Relaxed structures: R-3m RbTbSe2(10-14) on F-43m InP(110)

2 cells of RbTbSe2(10-14) on 3 of InP(110), with [1-210] along [1-10]; the film is strained by −1.3% and −4.9% in the plane and +1.2% along its normal. The learned potential PET-MAD placed the film on the substrate, for up to three pairs of terminations. DFT then relaxed up to 6 Å on each side of the interface, with the rest of the substrate held and the rest of the film rigid, and the same atoms of each slab alone.

The interface (33 In, 33 P, 12 Rb, 24 Se and 12 Tb atoms), relaxed in r2SCAN+rVV10:
114
Lattice="4.162 0 0 0 17.658 0 0 0 53.76" pbc="T T F"
P 2.079 4.235 6.878
P 2.079 10.121 6.878
P 2.079 16.007 6.878
In 4.16 5.468 7.539
In 4.16 11.354 7.539
In 4.16 17.24 7.539
In 2.084 2.93 9.099
In 2.084 8.816 9.099
In 2.084 14.702 9.099
P 0.002 1.466 9.199
P 0.002 7.352 9.199
P 0.002 13.238 9.199
P 2.082 4.383 11.232
P 2.082 10.269 11.232
P 2.082 16.155 11.232
In 0.002 5.865 11.292
In 0.002 11.752 11.292
In 0.002 17.637 11.292
P 0 1.472 13.339
In 2.081 2.943 13.339
P 0 7.357 13.339
In 2.081 8.829 13.339
P 0 13.243 13.339
In 2.081 14.715 13.339
In 0 0 15.42
P 2.081 4.415 15.42
In 0 5.886 15.42
P 2.081 10.3 15.42
In 0 11.772 15.42
P 2.081 16.186 15.42
P 0 1.472 17.501
In 2.081 2.943 17.501
P 0 7.357 17.501
In 2.081 8.829 17.501
P 0 13.243 17.501
In 2.081 14.715 17.501
In 0 0 19.582
P 2.081 4.415 19.582
In 0 5.886 19.582
P 2.081 10.3 19.582
In 0 11.772 19.582
P 2.081 16.186 19.582
P 0 1.472 21.663
In 2.081 2.943 21.663
P 0 7.357 21.663
In 2.081 8.829 21.663
P 0 13.243 21.663
In 2.081 14.715 21.663
In 4.16 11.698 23.643
P 2.079 10.288 23.693
P 2.08 16.284 23.698
In 4.161 0.106 23.848
P 2.08 4.34 23.831
In 4.161 5.854 23.75
P 4.159 13.235 25.631
In 2.078 14.639 25.603
P 4.159 7.462 25.735
In 2.078 8.902 25.821
In 2.078 2.979 26.049
P 4.159 1.409 26.136
In 4.159 11.596 27.517
In 4.157 6.023 27.792
In 4.158 17.026 27.829
P 2.078 10.29 27.936
P 2.077 15.64 27.882
P 2.076 4.581 28.061
Rb 2.075 1.736 29.878
Se 4.156 7.513 30.069
Se 4.156 16.947 30.623
Tb 2.075 14.927 30.721
Tb 2.075 5.649 30.791
Se 4.156 12.941 30.864
Rb 2.074 10.14 31.019
Se 4.156 3.805 31.254
Se 2.075 6.19 33.612
Se 2.075 15.014 33.604
Tb 4.156 13.106 33.887
Rb 4.155 17.587 33.869
Tb 4.155 4.224 34.001
Rb 4.155 8.641 33.983
Se 2.075 11.177 34.199
Se 2.074 2.348 34.279
Se 4.156 4.414 36.851
Se 4.156 13.243 36.851
Tb 2.074 2.505 37.092
Rb 2.074 6.917 37.094
Tb 2.074 11.334 37.092
Rb 2.074 15.746 37.094
Se 4.154 0.593 37.337
Se 4.154 9.422 37.337
Se 2.075 2.592 39.996
Se 2.075 11.421 39.996
Tb 4.155 0.683 40.237
Rb 4.155 5.095 40.239
Tb 4.155 9.512 40.237
Rb 4.155 13.924 40.239
Se 2.073 7.6 40.483
Se 2.073 16.429 40.483
Se 4.156 0.796 43.144
Se 4.156 9.625 43.144
Tb 2.073 7.748 43.381
Tb 2.073 16.577 43.381
Rb 2.076 3.253 43.45
Se 4.153 5.783 43.511
Rb 2.076 12.082 43.45
Se 4.153 14.612 43.511
Tb 4.152 5.783 46.27
Se 2.074 7.749 46.27
Tb 4.152 14.612 46.27
Se 2.074 16.578 46.27
Se 2.072 4.017 46.83
Se 2.072 12.846 46.83
Rb 4.158 1.428 46.908
Rb 4.158 10.257 46.908

The strained slab of R-3m RbTbSe2(10-14) alone (12 Rb, 24 Se and 12 Tb atoms), relaxed in r2SCAN+rVV10:
48
Lattice="4.162 0 0 0 17.658 0 0 0 30.24" pbc="T T F"
Rb 2.073 1.755 6.877
Rb 2.074 10.586 6.869
Se 4.154 8.006 6.961
Se 4.155 16.834 6.963
Se 4.154 4.256 7.52
Tb 2.073 6.227 7.521
Se 4.155 13.085 7.52
Tb 2.074 15.056 7.523
Se 2.073 6.238 10.275
Se 2.074 15.066 10.276
Tb 4.154 4.266 10.415
Rb 4.154 8.761 10.351
Tb 4.155 13.094 10.415
Rb 4.155 17.588 10.355
Se 2.073 2.38 10.643
Se 2.074 11.209 10.643
Se 4.155 4.417 13.311
Se 4.155 13.246 13.311
Tb 2.073 2.508 13.552
Rb 2.074 6.92 13.554
Tb 2.073 11.337 13.552
Rb 2.074 15.75 13.554
Se 4.153 0.596 13.797
Se 4.153 9.425 13.797
Se 2.074 2.595 16.456
Se 2.074 11.424 16.456
Tb 4.154 0.686 16.697
Rb 4.154 5.099 16.699
Tb 4.154 9.515 16.697
Rb 4.154 13.928 16.699
Se 2.072 7.603 16.943
Se 2.072 16.432 16.943
Se 4.155 0.799 19.605
Se 4.155 9.628 19.605
Tb 2.072 7.752 19.841
Tb 2.072 16.581 19.841
Rb 2.075 3.257 19.911
Rb 2.075 12.085 19.911
Se 4.152 5.786 19.971
Se 4.152 14.615 19.971
Tb 4.151 5.787 22.731
Se 2.073 7.753 22.73
Tb 4.151 14.616 22.731
Se 2.073 16.582 22.73
Se 2.071 4.021 23.29
Se 2.071 12.85 23.29
Rb 4.157 1.431 23.368
Rb 4.157 10.26 23.368
